Relaxed structures from a DFT study of a Si dangling bond (backed by three N) near the interface of Si3N4 on the polar faces of GaN

They can include metastable forms and reference structures, such as a clean host or a free molecule. Learned potentials proposed many of the starting structures, and made any amorphous part.

A reaction's end (FGa75H22N146Si50), relaxed in r2SCAN:
294
Lattice="11.4786 0 0 -0.4415 11.4701 0 -0.2932 -0.2245 23.9293" pbc="T T T"
H 7.235 10.27 0.002
N 10.154 1.235 0.429
N 0.039 6.626 0.552
N 9.177 4.411 0.686
N 1.684 0.429 0.843
N 6.983 1.97 0.801
N 3.829 2.701 0.845
N 0.756 3.565 0.834
N 6.126 4.976 0.775
N 2.164 8.854 0.84
N 10.536 9.63 0.782
N 4.304 11.081 0.782
N 3.056 5.768 0.866
N 8.327 7.349 0.972
N 5.24 8.083 0.955
N 7.415 10.389 0.991
Ga 8.735 2.495 1.244
Ga 9.228 10.966 1.302
Ga 6.533 0.263 1.436
Ga 0.397 1.674 1.352
Ga 5.676 3.153 1.437
Ga 10.948 4.875 1.422
Ga 4.74 6.26 1.436
Ga 1.786 7.025 1.372
Ga 10.151 7.841 1.369
Ga 0.832 10.179 1.381
Ga 3.37 0.887 1.463
Ga 2.576 4.078 1.467
Ga 7.848 5.555 1.483
Ga 3.901 9.346 1.523
Ga 6.998 8.606 1.567
N 0.352 1.739 3.333
N 8.793 2.503 3.266
N 10.964 4.831 3.342
N 10.11 7.845 3.327
N 9.216 10.936 3.289
N 6.532 0.193 3.395
N 3.472 0.944 3.41
N 5.648 3.256 3.383
N 2.566 3.999 3.41
N 7.87 5.543 3.397
N 4.812 6.311 3.399
N 1.693 7.087 3.357
N 3.902 9.367 3.436
N 0.811 10.121 3.36
N 7.003 8.61 3.472
Ga 1.677 0.447 3.988
Ga 10.088 1.233 3.987
Ga 7.013 1.989 3.961
Ga 3.892 2.73 4.036
Ga 0.798 3.505 3.999
Ga 9.21 4.262 3.988
Ga 6.098 5.026 4.035
Ga 3.02 5.802 3.993
Ga -0.051 6.598 4.024
Ga 8.352 7.333 4.024
Ga 2.113 8.861 4.031
Ga 10.527 9.649 3.978
Ga 7.455 10.426 4.006
Ga 5.227 8.083 4.064
Ga 4.345 11.159 4.064
N 7.006 1.985 5.931
N 9.214 4.271 5.937
N 10.526 9.648 5.938
N 1.685 0.455 5.961
N 10.091 1.222 5.953
N 3.898 2.741 5.983
N 0.807 3.507 5.954
N 6.113 5.029 5.971
N 3.019 5.802 5.954
N -0.067 6.579 5.969
N 8.342 7.342 5.964
N 5.225 8.093 5.997
N 2.125 8.874 5.977
N 7.452 10.413 5.959
N 4.342 11.16 6.005
Ga 6.559 0.207 6.603
Ga 3.442 0.963 6.625
Ga 0.377 1.729 6.624
Ga 8.762 2.489 6.587
Ga 5.671 3.239 6.596
Ga 2.573 4.021 6.605
Ga 10.978 4.785 6.595
Ga 7.884 5.55 6.568
Ga 4.782 6.298 6.605
Ga 1.71 7.084 6.599
Ga 10.102 7.877 6.603
Ga 7.003 8.624 6.579
Ga 3.892 9.37 6.614
Ga 0.805 10.151 6.624
Ga 9.214 10.911 6.611
N 8.758 2.495 8.539
N 5.666 3.235 8.546
N 10.992 4.789 8.545
N 7.88 5.564 8.503
N 4.788 6.287 8.55
N 1.717 7.087 8.539
N 6.996 8.627 8.521
N 6.547 0.193 8.563
N 3.443 0.965 8.579
N 0.388 1.726 8.597
N 2.576 4.017 8.561
N 10.109 7.904 8.552
N 3.891 9.356 8.552
N 0.815 10.149 8.595
N 9.214 10.909 8.57
Ga 9.205 4.299 9.13
Ga -0.055 6.6 9.14
Ga 8.334 7.353 9.121
Ga 5.234 8.082 9.141
Ga 10.085 1.226 9.197
Ga 6.993 1.978 9.19
Ga 3.896 2.749 9.218
Ga 0.832 3.512 9.244
Ga 6.128 5.016 9.158
Ga 3.012 5.799 9.2
Ga 2.133 8.859 9.224
Ga 7.444 10.396 9.189
Ga 4.317 11.14 9.177
Ga 1.705 0.442 9.286
Ga 10.545 9.68 9.286
N 8.345 7.376 11.035
N 10.063 1.242 11.136
N 9.198 4.34 11.052
N 6.142 4.984 11.108
N 3.006 5.801 11.144
N -0.059 6.634 11.058
N 5.246 8.047 11.076
N 4.277 11.093 11.112
N 6.994 1.96 11.156
N 3.897 2.756 11.171
N 0.827 3.526 11.24
N 2.146 8.832 11.179
N 7.431 10.394 11.156
N 1.718 0.428 11.268
N 10.555 9.743 11.317
Ga 6.477 0.154 11.712
Ga 8.774 2.564 11.698
Ga 10.961 4.867 11.653
Ga 7.871 5.623 11.716
Ga 4.798 6.251 11.703
Ga 10.093 7.897 11.73
Ga 6.999 8.587 11.702
Ga 5.669 3.217 11.774
Ga 1.676 7.05 11.814
Ga 3.933 9.282 11.75
Ga 3.491 0.964 11.864
Ga 0.35 1.711 11.855
Ga 2.604 4.051 11.921
Ga 9.127 11 11.869
Ga 0.929 10.103 12.01
H 3.77 1.12 13.445
H 0.203 1.518 13.391
N 6.103 -0.011 13.543
N 8.946 2.95 13.549
N 10.794 5.199 13.585
N 8.083 5.775 13.632
N 5.014 6.099 13.598
N 10 7.819 13.627
N 6.986 8.28 13.591
N 1.405 7.122 13.736
N 4.061 8.678 13.741
N 2.954 4.269 13.792
N 9.027 -0.011 13.929
N 5.582 3.131 13.86
H -0.014 4.534 14.003
N 1.568 9.81 13.955
H 6.554 3.378 14.082
Si 9.151 4.572 14.082
Si 8.404 7.418 14.147
H 4.266 9.615 14.123
Si 5.498 7.606 14.191
Si 4.56 4.644 14.349
Si -0.215 6.835 14.261
H 0.443 2.655 14.446
Si 2.385 8.331 14.477
H 9.325 10.963 14.479
Si 5.596 1.322 14.568
Si 6.961 11.169 14.612
Si 8.835 1.71 14.707
N 0.552 3.393 15.147
Si 0.895 10.592 15.247
N 7.255 1.368 15.272
Si 2.176 3.895 15.258
N 1.522 0.8 15.492
N 9.205 4.326 15.749
N 10.671 10.641 15.673
N 3.37 2.73 15.841
N 4.656 0.45 15.897
N 10.097 1.832 15.903
N 5.697 7.642 15.902
N 8.474 7.857 15.853
N 6.589 10.168 15.92
N -0.38 6.788 16.01
N 4.714 4.824 16.08
Si 10.614 3.455 16.171
N 2.804 8.036 16.164
Si -0.1 0.802 16.272
Si 3.02 1.167 16.27
H 9.048 5.116 16.362
N 1.958 5.246 16.383
Si 7.042 8.583 16.435
Si 9.813 7.586 16.894
Si 4.376 7.922 16.893
N 1.291 10.026 16.891
Si 5.272 10.858 16.912
Si 4.541 3.333 16.972
H 6.428 2.057 17.058
Si 0.51 5.746 17.142
Si 3.45 5.384 17.191
Si -0.362 10.198 17.296
N 4.249 9.57 17.524
N 11.079 4.203 17.61
Si 2.511 9.162 17.597
N 5.7 2.358 17.713
N 2.59 1.343 17.917
H 6.813 6.066 17.878
N 10.309 8.915 17.938
N -0.136 0.321 17.996
N 9.409 6.424 18.076
N 4.063 6.688 18.088
N 7.092 8.768 18.144
N 6.854 0.118 18.163
N 3.498 3.993 18.191
H 2.041 0.603 18.329
N 0.626 6.733 18.578
H 8.733 2.142 18.651
Si 7.947 6.013 18.816
Si 2.674 2.719 18.926
Si 7.379 10.361 18.866
Si 10.063 3.885 19.049
Si 5.914 1.271 19.144
N 9.639 2.207 19.107
N 2.108 8.843 19.332
Si 10.362 0.687 19.406
N 8.359 4.44 19.354
Si 10.587 6.497 19.353
N 8.984 10.677 19.476
Si 6.515 8.131 19.71
Si 10.116 9.296 19.651
Si 4.277 6.274 19.806
N 4.986 -0.071 19.947
Si 1.612 7.263 19.942
N 1.312 3.021 19.966
N 3.824 2.277 20.099
N 10.937 4.969 20.074
N 5.422 4.893 20.168
N 2.575 5.856 20.274
N 7.536 6.899 20.259
N 9.948 7.753 20.293
N 4.904 7.916 20.251
N 6.651 9.758 20.312
N 6.41 2.474 20.364
Si 7.104 4.05 20.432
N 2.145 0.31 20.505
Si 1.132 4.648 20.611
N -0.02 9.891 20.597
Si 1.725 10.054 20.583
Si 4.896 3.345 20.741
Si 3.778 0.722 20.792
Si 4.807 9.741 20.802
Si 1.129 1.589 21.048
N 10.985 0.949 21.125
H -0.384 10.687 21.132
Si 8.747 7.451 21.47
H 0.179 8.233 21.527
N 0.723 7.37 21.573
N 3.158 9.858 21.669
Si 7.325 10.167 21.884
N 8.345 0.375 22.092
N 7.336 4.328 22.187
N 8.463 8.959 22.209
N 0.779 4.83 22.322
H 7.529 0.929 22.368
N 4.515 3.542 22.411
N 9.546 6.059 22.376
N 5.564 10.174 22.393
N 4.056 0.904 22.475
Si 9.797 1.289 22.481
N 1.661 2.288 22.54
N 10.111 3.06 22.516
H 5.098 5.848 22.526
H 5.871 6.713 22.457
Si -0.153 6.244 22.655
F 6.482 7.439 22.687
Si 8.962 4.427 22.843
Si 0.375 3.356 23.041
Si 5.759 4.583 22.982
Si 4.067 10.806 22.958
Si 3.402 2.355 23.056
H 1.939 8.629 23.748
H 10.133 9.379 23.689
H 7.975 7.196 23.89
H 4.992 7.948 23.871

A reaction's end (FGa75H22N146Si50), relaxed in r2SCAN:
294
Lattice="11.4786 0 0 -0.4415 11.4701 0 -0.2932 -0.2245 23.9293" pbc="T T T"
H 8.205 7.369 0
N 10.164 1.229 0.444
N 0.061 6.623 0.549
N 9.207 4.391 0.695
N 6.19 4.967 0.75
N 1.7 0.43 0.834
N 6.981 2.033 0.758
N 3.843 2.702 0.844
N 0.787 3.564 0.839
N 2.2 8.85 0.82
N 10.562 9.631 0.775
N 4.318 11.086 0.765
N 3.084 5.762 0.865
N 5.316 8.077 0.9
N 8.355 7.357 1.012
N 7.455 10.402 0.986
Ga 8.762 2.497 1.255
Ga 9.265 10.966 1.323
Ga 6.557 0.273 1.367
Ga 0.414 1.675 1.352
Ga 10.979 4.878 1.422
Ga 4.779 6.268 1.383
Ga 1.807 7.024 1.358
Ga 10.178 7.841 1.358
Ga 0.861 10.173 1.366
Ga 3.384 0.879 1.459
Ga 5.654 3.138 1.509
Ga 2.592 4.079 1.474
Ga 7.905 5.565 1.498
Ga 3.95 9.331 1.481
Ga 7.039 8.621 1.581
N 6.558 0.205 3.346
N 0.373 1.74 3.333
N 8.807 2.498 3.266
N 10.985 4.829 3.343
N 1.718 7.085 3.345
N 10.137 7.846 3.326
N 0.836 10.12 3.348
N 9.245 10.937 3.301
N 3.491 0.944 3.404
N 5.662 3.257 3.414
N 2.587 3.999 3.412
N 7.894 5.539 3.408
N 4.843 6.31 3.361
N 3.933 9.361 3.401
N 7.025 8.618 3.481
Ga 1.695 0.443 3.984
Ga 10.111 1.234 3.992
Ga 7.035 1.982 3.972
Ga 0.817 3.506 4.001
Ga 9.233 4.259 3.993
Ga 6.121 5.038 4.039
Ga 3.049 5.806 3.978
Ga -0.027 6.6 4.021
Ga 8.379 7.338 4.023
Ga 2.142 8.861 4.012
Ga 10.555 9.645 3.979
Ga 7.475 10.437 3.999
Ga 4.374 11.156 4.037
Ga 3.897 2.725 4.052
Ga 5.25 8.08 4.052
N 7.021 1.985 5.932
N 9.23 4.271 5.939
N 3.039 5.805 5.942
N 10.544 9.649 5.937
N 1.7 0.456 5.956
N 10.107 1.225 5.954
N 3.912 2.741 5.989
N 0.823 3.509 5.954
N 6.127 5.033 5.971
N -0.049 6.581 5.965
N 8.36 7.344 5.962
N 5.239 8.093 5.985
N 2.144 8.876 5.961
N 7.466 10.42 5.951
N 4.362 11.16 5.984
Ga 6.572 0.207 6.603
Ga 3.458 0.959 6.621
Ga 0.394 1.73 6.626
Ga 8.778 2.49 6.592
Ga 5.685 3.243 6.597
Ga 2.587 4.027 6.605
Ga 10.995 4.788 6.595
Ga 7.9 5.554 6.567
Ga 4.795 6.302 6.606
Ga 1.729 7.087 6.592
Ga 10.12 7.879 6.603
Ga 7.017 8.627 6.571
Ga 3.908 9.372 6.604
Ga 0.823 10.15 6.621
Ga 9.229 10.912 6.609
N 8.768 2.498 8.539
N 5.675 3.239 8.543
N 11.001 4.792 8.543
N 7.889 5.567 8.501
N 4.796 6.291 8.547
N 1.727 7.092 8.532
N 10.119 7.907 8.55
N 7.004 8.631 8.514
N 3.899 9.36 8.542
N 6.555 0.197 8.56
N 3.453 0.968 8.573
N 0.398 1.729 8.596
N 2.584 4.022 8.559
N 0.826 10.15 8.59
N 9.223 10.911 8.567
Ga 9.214 4.303 9.131
Ga -0.045 6.603 9.139
Ga 8.343 7.358 9.119
Ga 5.241 8.087 9.138
Ga 10.095 1.228 9.198
Ga 7.001 1.982 9.19
Ga 3.904 2.752 9.217
Ga 0.84 3.515 9.245
Ga 6.137 5.02 9.158
Ga 3.02 5.803 9.201
Ga 2.142 8.862 9.223
Ga 7.452 10.399 9.187
Ga 4.324 11.142 9.173
Ga 1.715 0.443 9.285
Ga 10.554 9.683 9.286
N 8.348 7.381 11.031
N 10.067 1.246 11.135
N 9.202 4.344 11.052
N 6.145 4.989 11.105
N 3.006 5.805 11.142
N -0.055 6.637 11.056
N 5.247 8.052 11.071
N 4.277 11.097 11.105
N 6.997 1.967 11.154
N 3.898 2.762 11.17
N 0.828 3.529 11.239
N 2.147 8.838 11.179
N 7.433 10.398 11.152
N 1.721 0.43 11.265
N 10.557 9.747 11.315
Ga 6.477 0.161 11.704
Ga 8.778 2.569 11.699
Ga 10.963 4.872 11.658
Ga 7.874 5.628 11.715
Ga 4.799 6.255 11.699
Ga 10.095 7.9 11.73
Ga 7.001 8.591 11.699
Ga 5.67 3.224 11.776
Ga 1.677 7.054 11.817
Ga 3.933 9.287 11.751
Ga 3.492 0.968 11.86
Ga 0.354 1.713 11.855
Ga 2.602 4.056 11.924
Ga 9.129 11.003 11.871
Ga 0.929 10.107 12.018
H 3.763 1.128 13.442
H 0.214 1.511 13.39
N 6.092 0.002 13.529
N 8.95 2.953 13.549
N 10.792 5.205 13.586
N 8.08 5.778 13.629
N 5.004 6.103 13.592
N 9.996 7.823 13.623
N 6.979 8.279 13.584
N 1.399 7.127 13.735
N 4.05 8.686 13.737
N 2.933 4.282 13.798
N 9.021 -0.006 13.927
N 5.565 3.14 13.86
H -0.02 4.537 14.008
N 1.547 9.815 13.969
H 6.534 3.39 14.093
Si 9.149 4.576 14.081
Si 8.4 7.422 14.146
H 4.257 9.62 14.124
Si 5.488 7.611 14.184
Si 4.539 4.654 14.35
Si -0.221 6.842 14.268
H 0.439 2.647 14.454
Si 2.374 8.337 14.48
H 9.309 10.962 14.485
Si 5.579 1.329 14.559
Si 6.948 11.181 14.598
Si 8.827 1.716 14.709
N 0.536 3.394 15.146
N 7.242 1.377 15.261
Si 2.155 3.909 15.267
Si 0.864 10.58 15.271
N 1.495 0.79 15.519
N 9.197 4.326 15.746
N 10.642 10.626 15.707
N 3.34 2.732 15.84
N 8.467 7.867 15.848
N 4.636 0.454 15.885
N 10.082 1.828 15.915
N 5.684 7.646 15.891
N 6.565 10.173 15.891
N -0.391 6.8 16.014
N 4.684 4.829 16.079
Si 10.604 3.451 16.173
N 2.794 8.034 16.164
Si -0.127 0.787 16.301
Si 3 1.169 16.275
H 9.046 5.116 16.361
N 1.929 5.25 16.408
Si 7.029 8.595 16.412
Si 9.799 7.592 16.906
Si 4.367 7.924 16.889
N 1.264 10.008 16.907
Si 5.254 10.856 16.892
H 6.401 2.057 17.028
Si 4.514 3.336 16.965
Si 3.429 5.39 17.203
Si 0.472 5.753 17.166
Si -0.386 10.182 17.338
N 4.233 9.575 17.516
N 11.062 4.197 17.613
Si 2.497 9.156 17.602
N 5.679 2.357 17.69
H 6.827 6 17.73
N 2.599 1.344 17.933
N -0.148 0.314 18.02
N 10.275 8.903 17.982
N 6.846 0.124 18.134
N 9.399 6.415 18.064
N 4.061 6.693 18.09
N 7.06 8.794 18.111
N 3.489 3.992 18.198
H 2.053 0.601 18.345
H 8.738 2.123 18.637
N 0.561 6.736 18.609
Si 7.907 5.995 18.73
Si 2.642 2.731 18.934
Si 7.362 10.368 18.852
Si 10.047 3.877 19.046
Si 5.911 1.261 19.106
N 9.625 2.196 19.13
N 8.335 4.428 19.306
N 2.09 8.838 19.33
Si 10.346 0.671 19.426
Si 10.509 6.513 19.407
N 8.954 10.674 19.492
Si 6.476 8.143 19.661
Si 10.04 9.249 19.714
Si 4.264 6.297 19.816
N 4.957 -0.038 19.92
N 1.249 3.016 19.947
Si 1.577 7.258 19.934
N 10.896 4.962 20.084
N 7.459 6.876 20.127
N 3.728 2.334 20.183
N 5.416 4.918 20.192
N 2.549 5.851 20.244
N 4.872 7.95 20.237
N 6.358 2.477 20.314
N 6.612 9.774 20.284
Si 7.098 4.03 20.383
N 9.806 7.721 20.378
N 2.125 0.305 20.505
Si 1.094 4.647 20.595
N -0.052 9.864 20.604
Si 1.692 10.047 20.578
Si 4.877 3.375 20.719
Si 3.755 0.742 20.786
Si 4.779 9.744 20.78
Si 1.117 1.589 21.042
N 10.98 0.928 21.14
H -0.413 10.652 21.153
H 0.125 8.21 21.508
Si 8.486 7.345 21.583
N 0.692 7.362 21.556
N 3.13 9.87 21.659
Si 7.282 10.174 21.867
N 8.33 0.388 22.098
N 7.441 4.121 22.163
N 8.369 8.961 22.226
N 0.796 4.829 22.317
H 7.523 0.955 22.371
N 4.591 3.556 22.435
N 9.564 5.998 22.39
H 4.401 6.71 22.401
N 5.533 10.169 22.372
N 4.07 0.914 22.468
Si 9.804 1.269 22.486
N 1.688 2.295 22.53
N 10.171 3.028 22.538
F 7.112 6.779 22.537
Si -0.168 6.23 22.636
H 3.826 6.329 22.692
Si 9.045 4.384 22.845
Si 4.049 10.803 22.936
Si 0.409 3.356 23.045
Si 3.411 2.354 23.051
Si 6.019 4.144 23.099
H 1.959 8.621 23.727
H 10.145 9.384 23.683
H 5.096 7.923 23.813
H 7.134 9.971 23.922

A reaction's end (FGa75H22N146Si50), relaxed in r2SCAN:
294
Lattice="11.4786 0 0 -0.4415 11.4701 0 -0.2932 -0.2245 23.9293" pbc="T T T"
H 7.252 10.299 0.02
N 10.164 1.234 0.442
N 0.04 6.631 0.541
N 9.189 4.403 0.683
N 1.69 0.436 0.837
N 6.996 1.965 0.797
N 3.841 2.718 0.836
N 0.77 3.572 0.831
N 6.135 4.981 0.769
N 2.171 8.854 0.838
N 10.543 9.637 0.778
N 4.304 11.088 0.78
N 3.066 5.79 0.861
N 8.311 7.355 0.926
N 5.276 8.074 0.919
N 7.423 10.406 1.009
Ga 8.742 2.498 1.247
Ga 10.138 7.842 1.342
Ga 9.237 10.975 1.312
Ga 6.531 0.271 1.442
Ga 3.377 0.901 1.449
Ga 0.406 1.681 1.353
Ga 5.697 3.171 1.406
Ga 10.953 4.877 1.414
Ga 1.766 7.047 1.398
Ga 0.847 10.185 1.375
Ga 2.583 4.075 1.458
Ga 7.854 5.56 1.458
Ga 4.786 6.267 1.455
Ga 3.923 9.334 1.492
Ga 7.007 8.617 1.555
N 0.36 1.745 3.332
N 8.799 2.505 3.267
N 10.971 4.834 3.336
N 10.111 7.848 3.307
N 9.225 10.939 3.294
N 6.536 0.196 3.397
N 3.476 0.951 3.401
N 5.657 3.261 3.368
N 2.575 4.013 3.395
N 7.878 5.551 3.38
N 4.813 6.312 3.402
N 1.698 7.085 3.361
N 3.912 9.365 3.414
N 0.819 10.123 3.354
N 7.007 8.613 3.462
Ga 1.684 0.451 3.983
Ga 10.095 1.239 3.988
Ga 7.016 1.995 3.956
Ga 3.904 2.736 4.024
Ga 0.806 3.512 3.993
Ga 9.214 4.267 3.98
Ga 6.11 5.024 4.027
Ga 3.026 5.805 4.006
Ga -0.054 6.601 4.019
Ga 8.356 7.337 4.015
Ga 2.126 8.868 4.023
Ga 10.535 9.649 3.972
Ga 7.46 10.429 4.004
Ga 5.234 8.089 4.06
Ga 4.347 11.16 4.053
N 7.009 1.988 5.928
N 0.813 3.512 5.948
N 9.218 4.275 5.931
N 10.531 9.649 5.932
N 1.689 0.458 5.956
N 10.096 1.225 5.952
N 3.902 2.745 5.974
N 6.118 5.033 5.964
N 3.023 5.805 5.957
N -0.064 6.583 5.962
N 8.346 7.345 5.956
N 5.229 8.096 5.992
N 2.131 8.876 5.969
N 7.457 10.416 5.955
N 4.344 11.161 5.997
Ga 6.562 0.209 6.597
Ga 3.447 0.967 6.619
Ga 0.382 1.732 6.621
Ga 8.765 2.493 6.584
Ga 5.675 3.243 6.592
Ga 2.578 4.022 6.605
Ga 10.982 4.788 6.59
Ga 7.888 5.554 6.564
Ga 4.788 6.301 6.604
Ga 1.712 7.088 6.598
Ga 10.105 7.88 6.601
Ga 7.007 8.627 6.576
Ga 3.896 9.373 6.612
Ga 0.81 10.153 6.62
Ga 9.218 10.913 6.607
N 8.76 2.497 8.536
N 5.668 3.237 8.542
N 10.995 4.791 8.54
N 7.882 5.566 8.499
N 4.79 6.289 8.548
N 1.718 7.09 8.537
N 10.111 7.906 8.549
N 6.998 8.628 8.518
N 3.893 9.358 8.549
N 6.549 0.195 8.558
N 3.446 0.968 8.574
N 0.39 1.729 8.594
N 2.578 4.019 8.56
N 0.818 10.15 8.59
N 9.216 10.91 8.567
Ga 9.207 4.301 9.127
Ga -0.053 6.602 9.139
Ga 8.336 7.356 9.12
Ga 5.235 8.084 9.141
Ga 10.088 1.228 9.194
Ga 6.994 1.98 9.188
Ga 3.899 2.751 9.219
Ga 0.834 3.514 9.243
Ga 6.13 5.017 9.157
Ga 3.014 5.801 9.201
Ga 2.135 8.861 9.224
Ga 7.445 10.398 9.187
Ga 4.319 11.143 9.175
Ga 1.708 0.444 9.283
Ga 10.547 9.682 9.284
N 9.199 4.341 11.049
N 8.345 7.378 11.033
N 10.064 1.243 11.133
N 6.142 4.985 11.107
N 3.005 5.802 11.145
N -0.059 6.635 11.057
N 5.245 8.048 11.075
N 4.277 11.094 11.11
N 6.994 1.961 11.154
N 3.897 2.758 11.172
N 0.828 3.527 11.239
N 2.146 8.833 11.178
N 7.43 10.394 11.153
N 1.719 0.429 11.265
N 10.555 9.744 11.315
Ga 6.477 0.155 11.713
Ga 8.774 2.565 11.696
Ga 10.961 4.868 11.653
Ga 7.872 5.623 11.714
Ga 4.798 6.252 11.705
Ga 10.092 7.898 11.73
Ga 6.998 8.588 11.702
Ga 5.669 3.218 11.777
Ga 1.675 7.051 11.817
Ga 3.932 9.283 11.751
Ga 3.491 0.964 11.864
Ga 0.351 1.711 11.853
Ga 2.604 4.053 11.927
Ga 9.127 11 11.868
Ga 0.93 10.104 12.011
H 3.765 1.118 13.444
H 0.209 1.518 13.39
N 6.102 -0.011 13.543
N 8.946 2.948 13.547
N 10.792 5.198 13.583
N 8.081 5.774 13.629
N 5.012 6.099 13.599
N 9.995 7.819 13.626
N 6.981 8.279 13.589
N 1.4 7.124 13.738
N 4.057 8.678 13.741
N 2.949 4.274 13.8
N 9.026 -0.012 13.928
N 5.578 3.131 13.863
H -0.015 4.534 14.003
N 1.567 9.811 13.956
H 6.55 3.378 14.087
Si 9.148 4.57 14.079
Si 8.399 7.417 14.146
H 4.262 9.614 14.125
Si 5.494 7.606 14.194
Si -0.221 6.835 14.263
Si 4.555 4.646 14.356
H 0.447 2.657 14.45
Si 2.382 8.331 14.481
H 9.324 10.961 14.479
Si 5.595 1.32 14.571
Si 6.959 11.166 14.614
Si 8.834 1.709 14.707
N 0.55 3.397 15.151
Si 0.893 10.593 15.25
N 7.254 1.366 15.273
Si 2.174 3.901 15.269
N 1.52 0.8 15.504
N 9.199 4.322 15.745
N 10.668 10.64 15.672
N 3.366 2.73 15.844
N 4.654 0.448 15.898
N 10.095 1.831 15.905
N 5.691 7.641 15.904
N 8.466 7.853 15.851
N 6.587 10.165 15.922
N -0.393 6.782 16.01
N 4.708 4.825 16.087
Si 10.611 3.455 16.171
N 2.803 8.034 16.168
Si -0.104 0.8 16.278
Si 3.02 1.169 16.278
H 9.039 5.11 16.359
N 1.952 5.247 16.403
Si 7.036 8.58 16.44
Si 9.8 7.577 16.895
Si 4.373 7.916 16.903
N 1.285 10.019 16.891
Si 5.269 10.855 16.915
Si 4.539 3.33 16.977
H 6.423 2.047 17.057
Si 3.448 5.383 17.211
Si 0.496 5.748 17.151
Si -0.368 10.191 17.293
N 4.246 9.569 17.526
N 11.069 4.204 17.61
Si 2.508 9.16 17.599
N 5.697 2.349 17.713
H 6.799 6.035 17.838
N 2.599 1.34 17.929
N 10.292 8.913 17.933
N -0.146 0.31 17.999
N 9.385 6.427 18.084
N 4.067 6.689 18.104
N 6.856 0.11 18.166
N 3.502 3.985 18.196
N 7.086 8.758 18.151
H 2.055 0.598 18.341
H 8.744 2.129 18.644
N 0.584 6.754 18.576
Si 7.916 5.981 18.794
Si 2.671 2.72 18.938
Si 7.371 10.351 18.878
Si 10.058 3.88 19.048
Si 5.917 1.263 19.145
N 9.641 2.198 19.118
N 8.35 4.415 19.331
N 2.104 8.841 19.331
Si 10.362 0.679 19.415
Si 10.555 6.507 19.369
N 8.977 10.668 19.501
Si 10.103 9.291 19.637
Si 6.497 8.117 19.716
Si 4.265 6.274 19.839
N 4.979 -0.066 19.946
Si 1.592 7.259 19.929
N 1.286 3.019 19.955
N 3.794 2.299 20.143
N 10.922 4.972 20.073
N 5.423 4.898 20.175
N 2.535 5.831 20.213
N 7.489 6.849 20.249
N 9.879 7.769 20.308
N 4.889 7.924 20.265
N 6.641 9.746 20.316
N 6.39 2.465 20.362
Si 7.117 4.021 20.436
N 2.138 0.313 20.506
Si 1.124 4.651 20.596
N -0.032 9.882 20.589
Si 1.715 10.057 20.579
Si 3.774 0.727 20.799
Si 4.89 3.365 20.757
Si 4.778 9.727 20.803
Si 1.13 1.595 21.048
N 10.989 0.931 21.133
H -0.391 10.694 21.107
N 0.675 7.359 21.53
Si 8.685 7.368 21.469
H 0.134 8.222 21.486
N 3.139 9.893 21.664
Si 7.258 10.089 21.915
N 8.366 0.282 22.147
N 7.383 4.261 22.173
N 0.785 4.832 22.317
N 8.203 8.741 22.325
N 4.526 3.645 22.422
N 9.546 6.023 22.364
N 5.531 10.146 22.403
H 7.566 0.822 22.498
N 4.083 0.936 22.477
Si 9.808 1.255 22.494
N 1.681 2.301 22.533
N 10.135 3.031 22.52
H 5.617 6.124 22.558
Si -0.163 6.239 22.635
Si 8.98 4.388 22.832
F 3.322 6.833 22.768
Si 5.817 4.721 22.939
Si 3.437 2.404 23.04
Si 0.388 3.353 23.035
Si 4.052 10.821 22.956
H 3.015 6.144 23.48
H 1.962 8.586 23.747
H 10.175 9.396 23.686
H 7.959 7.283 23.844
H 4.96 7.853 23.826
